Relaxed structures: Pm-3m Ti3AlN(111) on P63/mmc TiSe(10-10)

5 cells of Ti3AlN(111) on 6 of TiSe(10-10), with [1-21] along [2-42-3]; the film is strained by −0.8% and −4.7% in the plane and +2.8% along its normal. The learned potential PET-MAD placed the film on the substrate, for up to three pairs of terminations. DFT then relaxed up to 6 Å on each side of the interface, with the rest of the substrate held and the rest of the film rigid, and the same atoms of each slab alone.

The interface (25 Al, 25 N, 48 Se and 123 Ti atoms), relaxed in r2SCAN+rVV10:
221
Lattice="6.8294 6.7532 0 -6.8294 13.5063 0 0 0 38.4" pbc="T T F"
Se -0.001 1.687 7.538
Se -3.416 8.44 7.538
Se -0.001 8.441 7.538
Se 3.413 8.44 7.538
Se -3.416 15.194 7.538
Se -0.001 15.194 7.538
Ti 1.706 3.178 8.817
Ti -1.71 6.948 8.819
Ti 1.705 6.948 8.819
Ti 5.12 6.948 8.819
Ti -1.708 9.931 8.817
Ti 1.706 9.931 8.817
Ti 5.121 9.931 8.817
Ti -5.125 13.702 8.819
Ti -1.71 13.702 8.819
Ti 1.705 13.702 8.819
Ti -1.708 16.685 8.817
Ti 1.706 16.685 8.817
Se -0.001 5.065 9.403
Se 3.414 5.065 9.403
Se -3.416 11.818 9.403
Se -0.001 11.819 9.403
Se 3.414 11.818 9.403
Se -0.001 18.572 9.403
Se 1.703 1.69 10.728
Se -1.712 8.443 10.728
Se 1.703 8.443 10.728
Se 5.118 8.443 10.728
Se -1.712 15.196 10.728
Se 1.703 15.196 10.728
Ti -0.003 3.418 11.524
Ti 3.412 3.418 11.524
Ti -0.003 6.711 11.521
Ti 3.411 6.711 11.521
Ti -3.418 10.171 11.524
Ti -0.003 10.171 11.524
Ti 3.412 10.171 11.524
Ti -3.418 13.464 11.521
Ti -0.003 13.464 11.521
Ti 3.411 13.464 11.521
Ti -0.003 16.924 11.524
Ti -0.003 20.217 11.521
Se -1.709 5.067 12.531
Se 1.705 5.067 12.531
Se 5.12 5.067 12.531
Se -5.124 11.82 12.531
Se -1.709 11.82 12.531
Se 1.705 11.82 12.531
Se 0.026 8.444 13.528
Se 3.413 8.449 13.535
Se -3.413 15.201 13.54
Se -0.037 15.156 13.538
Se 0.004 1.674 13.562
Se -3.417 8.461 13.554
Ti -1.623 10.126 14.438
Ti 1.698 13.516 14.438
Ti 1.732 3.343 14.534
Ti 1.703 6.738 14.501
Ti 5.074 10.132 14.521
Ti -1.657 16.887 14.53
Ti -1.643 6.78 14.594
Ti 5.073 6.785 14.552
Ti 1.728 10.148 14.574
Ti -5.026 13.497 14.557
Ti -1.813 13.483 14.607
Ti 1.572 16.852 14.607
Se 3.419 5.056 15.445
Se 0.019 5.026 15.481
Se -3.436 11.708 15.541
Se -0.004 11.842 15.461
Se 3.422 11.871 15.503
Se -0.018 18.624 15.525
Se 1.751 8.377 16.441
Se -1.642 8.594 16.513
Se 1.607 15.041 16.528
Se -1.766 15.252 16.498
Se 5.083 8.467 16.593
Se -5.06 15.186 16.605
Ti 3.45 3.451 17.424
Ti 3.373 6.723 17.372
Ti -0.089 6.804 17.378
Ti 0.38 10.13 17.446
Ti 0.071 16.817 17.443
Ti -0.411 13.466 17.533
Ti 3.29 10.153 17.57
Ti -3.29 13.418 17.567
Ti -3.201 6.995 17.704
Ti -3.691 9.893 17.761
Ti 0.032 3.156 17.913
Ti -0.007 0.31 17.963
Se -1.704 5.024 18.225
Se 1.683 5.132 18.33
Se -1.646 11.354 18.309
Se -5.164 11.856 18.339
Se 1.656 12.181 18.273
Se 5.139 5.094 18.359
Ti 4.24 7.916 19.834
Ti -0.795 9.095 19.796
Ti 0.744 14.512 19.837
Ti 1.351 7.224 19.935
Ti -4.185 15.903 19.883
Ti -1.428 16.504 19.981
Al -3.448 8.477 20.098
Al 2.067 9.832 20.084
Al -2.065 13.821 20.064
Ti -1.415 6.52 20.17
Ti 0.019 11.736 20.206
Ti 0.048 1.744 20.343
Ti 3.384 5.169 20.269
Ti 1.302 17.119 20.333
Ti 4.819 10.555 20.359
Ti 2.86 12.498 20.402
Ti -4.763 13.276 20.382
Al 0.62 4.369 20.476
Ti -2.776 11.084 20.466
Al -0.624 19.33 20.484
N -0.216 7.682 21.23
N 1.063 13.077 21.274
N -3.027 16.945 21.253
N 5.145 8.857 21.393
N -4.427 11.627 21.466
Ti 0.83 8.837 22.44
Ti -2.63 15.336 22.429
Al 2.854 6.667 22.527
Ti -1.88 8.094 22.476
Ti 3.521 9.387 22.538
Ti -0.543 13.409 22.535
Ti 2.178 14.206 22.521
Ti 2.249 3.886 22.626
Al -2.512 5.35 22.642
Ti 0.188 6.064 22.551
Ti 5.5 7.293 22.646
Al -1.178 10.746 22.614
Ti 1.572 11.538 22.618
Al 0.116 16.105 22.569
Ti -1.887 18.021 22.619
Ti -0.596 3.225 22.748
Ti -3.982 10.098 22.74
Ti -5.977 12.078 22.745
Ti -3.265 12.692 22.724
Al -5.338 14.768 22.652
N 0.611 4.444 23.783
N -3.457 8.462 23.79
N 1.948 9.862 23.766
N -2.114 13.914 23.796
N -0.816 19.249 23.844
Ti 2.384 8.18 24.909
Ti 1.716 5.525 25.048
Ti 4.408 6.168 25.04
Ti -3.054 6.872 24.988
Al -0.322 7.592 24.989
Ti -2.362 9.6 25.04
Ti 0.357 10.292 25.007
Ti 3.111 10.903 25.044
Al 1.049 13.001 25.022
Ti -3.772 14.365 24.99
Ti -0.994 15.076 24.966
Al -3.064 17.012 25.027
Ti 0.995 2.875 25.078
Ti -0.991 4.878 25.054
Al 5.102 8.915 25.061
Al -4.413 11.648 25.094
Ti -1.678 12.359 25.07
Ti -6.543 13.698 25.062
Ti 1.759 15.69 25.055
Ti -0.302 17.742 25.089
N -2.618 5.332 26.26
N 2.846 6.683 26.26
N -1.252 10.735 26.26
N -5.35 14.787 26.26
N 0.114 16.138 26.26
Ti -0.111 1.732 27.485
Al 0.57 4.432 27.461
Ti 3.306 5.108 27.478
Ti -1.473 6.462 27.466
Ti 1.254 7.134 27.485
Ti 3.991 7.812 27.466
Al -3.528 8.483 27.461
Ti -0.792 9.16 27.478
Al 1.936 9.834 27.461
Ti 4.672 10.511 27.478
Ti -2.843 11.186 27.485
Ti -0.107 11.864 27.466
Ti 2.62 12.537 27.485
Ti -4.89 13.212 27.478
Al -2.162 13.886 27.461
Ti 0.574 14.563 27.478
Ti -4.205 15.916 27.466
Ti -1.477 16.589 27.485
Ti 1.259 17.267 27.466
Al -0.796 19.288 27.461
N -0.347 7.584 28.721
N 5.116 8.934 28.721
N -4.445 11.636 28.721
N 1.019 12.986 28.721
N -3.079 17.038 28.721
Al -2.639 5.321 29.812
Al 2.825 6.671 29.812
Al -1.273 10.723 29.812
Al -5.371 14.775 29.812
Al 0.093 16.126 29.812
Ti -0.609 3.283 30.023
Ti 2.132 3.959 29.969
Ti 0.076 5.994 29.976
Ti 5.539 7.345 29.976
Ti -1.966 8.011 29.969
Ti 0.757 8.685 30.023
Ti 3.498 9.362 29.969
Ti -4.022 10.046 29.976
Ti 1.442 11.397 29.976
Ti -6.064 12.063 29.969
Ti -3.34 12.737 30.023
Ti -0.6 13.414 29.969
Ti 2.123 14.088 30.023
Ti -2.656 15.449 29.976
Ti -1.974 18.14 30.023
N 0.584 4.444 30.937
N -3.514 8.496 30.937
N 1.95 9.846 30.937
N -2.148 13.898 30.937
N -0.782 19.301 30.937

The strained slab of Pm-3m Ti3AlN(111) alone (25 Al, 25 N and 75 Ti atoms), relaxed in r2SCAN+rVV10:
125
Lattice="6.8294 6.7532 0 -6.8294 13.5063 0 0 0 24" pbc="T T F"
Al 0.646 4.454 6.48
Al -3.454 8.505 6.483
Al 2.011 9.857 6.482
Al -2.087 13.908 6.482
Al -0.721 19.31 6.483
Ti -1.395 6.49 6.598
Ti 4.069 7.842 6.595
Ti -0.031 11.891 6.603
Ti -4.128 15.943 6.602
Ti 1.336 17.292 6.602
Ti 3.395 5.152 6.74
Ti -0.704 9.201 6.734
Ti 4.762 10.554 6.737
Ti -4.802 13.252 6.734
Ti 0.661 14.603 6.735
Ti -0.015 1.765 6.762
Ti 1.353 7.169 6.763
Ti -2.748 11.218 6.761
Ti 2.716 12.57 6.762
Ti -1.382 16.622 6.76
N -0.312 7.566 7.85
N 5.151 8.916 7.85
N -4.41 11.618 7.851
N 1.054 12.969 7.851
N -3.044 17.02 7.851
Al -2.569 5.329 9.032
Al 2.894 6.68 9.032
Al -1.204 10.731 9.031
Al -5.301 14.783 9.031
Al 0.162 16.134 9.031
Ti -0.535 3.288 9.095
Ti 2.211 3.973 9.088
Ti 0.154 6 9.079
Ti 5.617 7.349 9.077
Ti -1.889 8.026 9.084
Ti 0.829 8.694 9.094
Ti 3.575 9.376 9.084
Ti -3.943 10.053 9.081
Ti 1.521 11.404 9.081
Ti -5.985 12.078 9.087
Ti -3.266 12.745 9.093
Ti -0.521 13.428 9.087
Ti 2.196 14.097 9.094
Ti -2.576 15.453 9.077
Ti -1.9 18.145 9.095
N 0.609 4.424 10.284
N -3.487 8.476 10.284
N 1.976 9.826 10.284
N -2.122 13.879 10.284
N -0.756 19.281 10.284
Ti 1.049 2.842 11.513
Ti -1.003 4.868 11.505
Ti 1.729 5.543 11.52
Ti 4.46 6.219 11.505
Ti -3.048 6.892 11.511
Al -0.314 7.57 11.514
Ti 2.415 8.243 11.511
Al 5.149 8.921 11.514
Ti -2.367 9.595 11.519
Ti 0.363 10.272 11.506
Ti 3.096 10.944 11.52
Al -4.411 11.623 11.515
Ti -1.682 12.296 11.512
Al 1.052 12.973 11.515
Ti -6.466 13.649 11.519
Ti -3.736 14.324 11.504
Ti -1.002 14.998 11.519
Ti 1.73 15.674 11.506
Al -3.045 17.025 11.515
Ti -0.315 17.699 11.512
N -2.603 5.315 12.74
N 2.861 6.666 12.74
N -1.237 10.718 12.74
N -5.335 14.77 12.74
N 0.129 16.12 12.74
Al 0.585 4.414 13.94
Ti -1.458 6.444 13.946
Ti 4.005 7.795 13.946
Al -3.513 8.466 13.94
Al 1.951 9.817 13.94
Ti -0.092 11.847 13.946
Al -2.147 13.869 13.94
Ti -4.19 15.899 13.946
Ti 1.274 17.25 13.946
Al -0.781 19.271 13.94
Ti -0.097 1.715 13.965
Ti 3.321 5.091 13.958
Ti 1.269 7.117 13.965
Ti -0.777 9.143 13.958
Ti 4.687 10.494 13.958
Ti -2.828 11.169 13.965
Ti 2.635 12.52 13.965
Ti -4.875 13.195 13.958
Ti 0.589 14.546 13.958
Ti -1.462 16.572 13.965
N -0.332 7.567 15.201
N 5.131 8.917 15.201
N -4.43 11.618 15.201
N 1.034 12.969 15.201
N -3.064 17.021 15.201
Al -2.624 5.303 16.292
Al 2.84 6.654 16.292
Al -1.258 10.706 16.292
Al -5.355 14.758 16.292
Al 0.108 16.108 16.292
Ti 2.147 3.942 16.448
Ti -1.951 7.994 16.448
Ti 3.513 9.345 16.448
Ti -6.049 12.046 16.448
Ti -0.585 13.397 16.448
Ti -0.594 3.265 16.502
Ti 0.091 5.977 16.456
Ti 5.554 7.328 16.456
Ti 0.772 8.668 16.502
Ti -4.007 10.029 16.456
Ti 1.457 11.38 16.456
Ti -3.325 12.72 16.502
Ti 2.138 14.07 16.502
Ti -2.641 15.431 16.456
Ti -1.959 18.122 16.502
N 0.599 4.427 17.417
N -3.499 8.479 17.417
N 1.965 9.829 17.417
N -2.133 13.881 17.417
N -0.767 19.284 17.417

The interface (25 Al, 25 N, 48 Se and 123 Ti atoms), relaxed in r2SCAN+rVV10:
221
Lattice="6.8294 6.7532 0 -6.8294 13.5063 0 0 0 35.84" pbc="T T F"
Se -0.001 1.687 6.558
Se -3.416 8.44 6.558
Se -0.001 8.441 6.558
Se 3.413 8.44 6.558
Se -3.416 15.194 6.558
Se -0.001 15.194 6.558
Ti 1.706 3.178 7.837
Ti -1.71 6.948 7.839
Ti 1.705 6.948 7.839
Ti 5.12 6.948 7.839
Ti -1.708 9.931 7.837
Ti 1.706 9.931 7.837
Ti 5.121 9.931 7.837
Ti -5.125 13.702 7.839
Ti -1.71 13.702 7.839
Ti 1.705 13.702 7.839
Ti -1.708 16.685 7.837
Ti 1.706 16.685 7.837
Se -0.001 5.065 8.423
Se 3.414 5.065 8.423
Se -3.416 11.818 8.423
Se -0.001 11.819 8.423
Se 3.414 11.818 8.423
Se -0.001 18.572 8.423
Se 1.703 1.69 9.749
Se -1.712 8.443 9.749
Se 1.703 8.443 9.749
Se 5.118 8.443 9.749
Se -1.712 15.196 9.749
Se 1.703 15.196 9.749
Ti -0.003 3.418 10.544
Ti 3.412 3.418 10.544
Ti -0.003 6.711 10.541
Ti 3.411 6.711 10.541
Ti -3.418 10.171 10.544
Ti -0.003 10.171 10.544
Ti 3.412 10.171 10.544
Ti -3.418 13.464 10.541
Ti -0.003 13.464 10.541
Ti 3.411 13.464 10.541
Ti -0.003 16.924 10.544
Ti -0.003 20.217 10.541
Se -1.709 5.067 11.551
Se 1.705 5.067 11.551
Se 5.12 5.067 11.551
Se -5.124 11.82 11.551
Se -1.709 11.82 11.551
Se 1.705 11.82 11.551
Se -0.018 1.828 12.566
Se 3.394 8.331 12.615
Se -3.422 8.352 12.59
Se -0.003 8.558 12.594
Se -3.372 15.107 12.562
Se 0.017 15.318 12.588
Ti 1.948 3.396 13.491
Ti 5.328 6.766 13.475
Ti -5.302 13.53 13.455
Ti -1.447 13.467 13.479
Ti 1.492 13.489 13.549
Ti -1.476 6.741 13.57
Ti 4.872 10.127 13.633
Ti -4.932 10.172 13.576
Ti 1.933 10.155 13.593
Ti 1.466 6.796 13.735
Ti -1.903 10.117 13.686
Ti -1.846 16.9 13.693
Se 3.399 5.224 14.505
Se -0.003 4.889 14.552
Se -0.003 11.645 14.595
Se -3.393 11.976 14.55
Se 3.388 11.983 14.61
Se 0.025 18.561 14.572
Se 1.632 1.736 15.447
Se -1.726 8.295 15.597
Se -1.695 15.1 15.573
Se 1.74 15.282 15.631
Se 1.579 8.631 15.713
Se 5.029 8.3 15.75
Ti -3.306 16.893 16.269
Ti 0.088 6.659 16.433
Ti -3.202 10.178 16.516
Ti 3.451 10.171 16.618
Ti -0.166 16.943 16.603
Ti 2.946 6.672 16.695
Ti 3.307 13.568 16.849
Ti -0.413 10.037 17.022
Ti 0.096 0.136 17.177
Ti -0.043 2.756 17.316
Ti -3.756 14.143 17.254
Ti 0.07 14.205 17.3
Se 1.641 4.614 17.444
Se -1.641 5.118 17.382
Se -1.724 12.368 17.391
Se 4.994 5.109 17.47
Se -4.971 11.764 17.454
Se 1.484 11.976 17.494
N -2.249 9.658 18.214
N 1.261 1.316 18.273
N 0.094 15.983 18.304
N 3.296 9.765 18.504
N 2.818 6.947 18.607
Ti -1.633 16.718 19.238
Ti 2.556 2.536 19.307
Ti 1.066 7.354 19.294
Al -3.563 8.607 19.314
Ti -3.057 11.327 19.305
Ti -1.541 6.609 19.388
Ti 4.044 8.153 19.364
Ti 3.221 5.221 19.464
Ti -0.188 12.078 19.464
Ti -0.928 9.402 19.639
Al 1.759 10.021 19.594
Ti 4.683 10.702 19.61
Ti 0.981 17.467 19.57
Al 0.484 4.519 19.748
Ti 2.581 12.842 19.659
Ti -4.956 13.41 19.684
Al -2.23 14.007 19.671
Ti -0.085 1.856 19.79
Al 5.995 5.965 19.805
Ti 0.534 14.822 19.838
N -3.105 17.098 20.637
N -0.424 7.667 20.679
N -4.498 11.713 20.746
N 5.027 9.091 20.816
N 0.912 13.071 20.811
Ti -4.06 10.021 21.82
Ti 2.114 4.028 21.924
Ti 0.064 6.065 21.908
Ti 0.752 8.725 21.949
Ti 1.393 11.424 21.939
Ti -2.663 15.551 21.91
Ti -1.981 18.242 21.922
Al -2.696 5.417 21.968
Al 2.773 6.756 21.988
Ti 5.484 7.466 22.034
Ti -1.994 8.052 21.968
Al -1.342 10.809 21.968
Ti -3.312 12.776 21.994
Al -5.392 14.884 22.041
Ti -0.667 3.373 22.117
Ti 3.46 9.44 22.091
Ti -6.016 12.197 22.096
Ti -0.625 13.473 22.101
Ti 2.073 14.089 22.128
Al 0.038 16.257 22.053
N 0.522 4.547 23.204
N -3.596 8.593 23.185
N 1.808 9.919 23.214
N -2.268 14.007 23.204
N -0.89 19.369 23.208
Ti 0.247 0.249 24.436
Ti 0.932 2.953 24.436
Al 3.663 3.626 24.439
Ti -1.117 4.976 24.442
Ti 1.613 5.652 24.436
Ti 4.346 6.326 24.442
Ti -3.166 7.005 24.436
Al -0.435 7.677 24.439
Ti 2.298 8.356 24.436
Al 5.029 9.028 24.439
Ti -2.485 9.704 24.436
Ti 0.248 10.378 24.442
Ti 2.979 11.054 24.436
Al -4.533 11.729 24.439
Ti -1.8 12.408 24.436
Al 0.931 13.08 24.439
Ti -3.849 14.43 24.442
Ti -1.119 15.106 24.436
Ti 1.614 15.781 24.442
Ti -0.434 17.81 24.436
N 1.378 1.375 25.651
N -2.72 5.426 25.651
N 2.744 6.777 25.651
N -1.354 10.829 25.651
N 0.012 16.232 25.651
Ti 2.521 2.508 26.845
Ti -1.577 6.56 26.845
Ti 3.887 7.91 26.845
Ti -0.211 11.962 26.845
Ti 1.155 17.365 26.845
Ti -0.213 1.823 26.865
Al 0.461 4.523 26.85
Ti 3.198 5.205 26.861
Al 5.925 5.874 26.85
Ti 1.153 7.225 26.865
Al -3.637 8.575 26.85
Ti -0.9 9.257 26.861
Al 1.827 9.926 26.85
Ti 4.564 10.607 26.861
Ti -2.945 11.277 26.865
Ti 2.519 12.628 26.865
Ti -4.997 13.309 26.861
Al -2.271 13.977 26.85
Ti 0.466 14.659 26.861
Ti -1.579 16.68 26.865
N 3.66 3.633 28.071
N -0.438 7.685 28.071
N 5.026 9.036 28.071
N -4.535 11.737 28.071
N 0.928 13.088 28.071
Ti 2 4.046 29.193
Ti -0.033 6.06 29.223
Ti 5.43 7.41 29.223
Ti -2.098 8.098 29.193
Ti 3.365 9.449 29.193
Ti -4.131 10.112 29.223
Ti 1.333 11.462 29.223
Ti -0.732 13.5 29.193
Ti -2.765 15.514 29.223
Ti 0.634 18.903 29.193
Ti -0.723 3.366 29.348
Ti 4.741 4.717 29.348
Ti 0.643 8.769 29.348
Ti -3.454 12.821 29.348
Ti 2.009 14.171 29.348
Al 1.338 1.35 29.391
Al 2.704 6.753 29.391
Al -1.394 10.804 29.391
Al 4.07 12.155 29.391
Al -0.028 16.207 29.391

The strained slab of Pm-3m Ti3AlN(111) alone (25 Al, 25 N and 75 Ti atoms), relaxed in r2SCAN+rVV10:
125
Lattice="6.8294 6.7532 0 -6.8294 13.5063 0 0 0 24" pbc="T T F"
N 1.377 1.365 6.592
N -2.721 5.417 6.592
N 2.743 6.768 6.592
N -1.355 10.819 6.592
N 0.011 16.222 6.592
Ti -0.205 1.848 7.506
Ti 3.249 5.188 7.503
Ti -1.529 6.576 7.498
Ti 1.161 7.251 7.506
Ti 3.935 7.927 7.498
Ti -0.848 9.24 7.503
Ti 4.615 10.59 7.503
Ti -2.936 11.303 7.506
Ti -0.163 11.979 7.498
Ti 2.527 12.653 7.506
Ti -4.946 13.291 7.503
Ti 0.517 14.642 7.503
Ti -4.261 16.031 7.498
Ti -1.571 16.705 7.506
Ti 1.203 17.381 7.498
Al 0.5 4.538 7.687
Al -3.597 8.59 7.687
Al 1.866 9.941 7.687
Al -2.231 13.992 7.687
Al -0.865 19.395 7.687
N -0.416 7.685 8.768
N 5.047 9.036 8.768
N -4.514 11.737 8.768
N 0.95 13.087 8.768
N -3.148 17.139 8.768
Al 1.392 1.378 9.995
Ti -0.661 3.403 10.034
Ti 2.097 4.072 10.044
Ti 4.803 4.754 10.034
Al -2.706 5.429 9.995
Ti 0.018 6.121 10.04
Al 2.757 6.78 9.995
Ti 5.481 7.472 10.04
Ti -2.001 8.124 10.043
Ti 0.705 8.806 10.034
Ti 3.463 9.474 10.043
Ti -4.08 10.173 10.041
Al -1.34 10.832 9.995
Ti 1.383 11.524 10.041
Ti -6.099 12.175 10.043
Ti -3.393 12.858 10.034
Ti -0.635 13.526 10.043
Ti 2.071 14.208 10.034
Ti -2.714 15.576 10.04
Al 0.026 16.234 9.995
N 0.482 4.534 11.234
N 5.946 5.885 11.234
N -3.615 8.586 11.234
N 1.848 9.937 11.234
N -2.249 13.989 11.234
Ti 0.242 0.25 12.466
Ti 0.927 2.954 12.466
Al 3.658 3.626 12.469
Ti -1.123 4.976 12.473
Ti 1.608 5.652 12.466
Ti 4.341 6.327 12.473
Ti -3.171 7.006 12.466
Al -0.44 7.678 12.469
Ti 2.293 8.356 12.466
Al 5.023 9.029 12.469
Ti -2.49 9.704 12.466
Ti 0.243 10.379 12.473
Ti 2.973 11.055 12.466
Al -4.538 11.73 12.469
Ti -1.805 12.408 12.466
Al 0.926 13.081 12.469
Ti -3.854 14.431 12.473
Ti -1.124 15.107 12.466
Ti 1.609 15.781 12.473
Ti -0.439 17.811 12.466
N 1.373 1.375 13.681
N -2.725 5.427 13.681
N 2.739 6.778 13.681
N -1.359 10.83 13.681
N 0.007 16.232 13.681
Ti -0.218 1.823 14.895
Ti 2.516 2.509 14.875
Al 0.456 4.524 14.88
Ti 3.193 5.205 14.892
Al 5.919 5.874 14.88
Ti -1.582 6.56 14.875
Ti 1.148 7.226 14.895
Ti 3.882 7.911 14.875
Al -3.642 8.576 14.88
Ti -0.905 9.257 14.892
Al 1.822 9.926 14.88
Ti 4.559 10.608 14.892
Ti -2.95 11.278 14.895
Ti -0.216 11.963 14.875
Ti 2.514 12.628 14.895
Ti -5.003 13.309 14.892
Al -2.276 13.978 14.88
Ti 0.461 14.66 14.892
Ti -1.584 16.68 14.895
Ti 1.15 17.366 14.875
N 3.655 3.634 16.101
N -0.443 7.686 16.101
N 5.021 9.037 16.101
N -4.54 11.738 16.101
N 0.923 13.088 16.101
Ti 1.994 4.047 17.223
Ti -2.103 8.098 17.223
Ti 3.36 9.449 17.223
Ti -0.737 13.501 17.223
Ti 0.628 18.904 17.223
Ti -0.038 6.06 17.253
Ti 5.425 7.411 17.253
Ti -4.136 10.112 17.253
Ti 1.328 11.463 17.253
Ti -2.77 15.515 17.253
Al 1.333 1.351 17.421
Ti -0.728 3.367 17.378
Ti 4.736 4.718 17.378
Al 2.699 6.753 17.421
Ti 0.638 8.77 17.378
Al -1.399 10.805 17.421
Al 4.065 12.156 17.421
Ti -3.459 12.821 17.378
Ti 2.004 14.172 17.378
Al -0.033 16.208 17.421
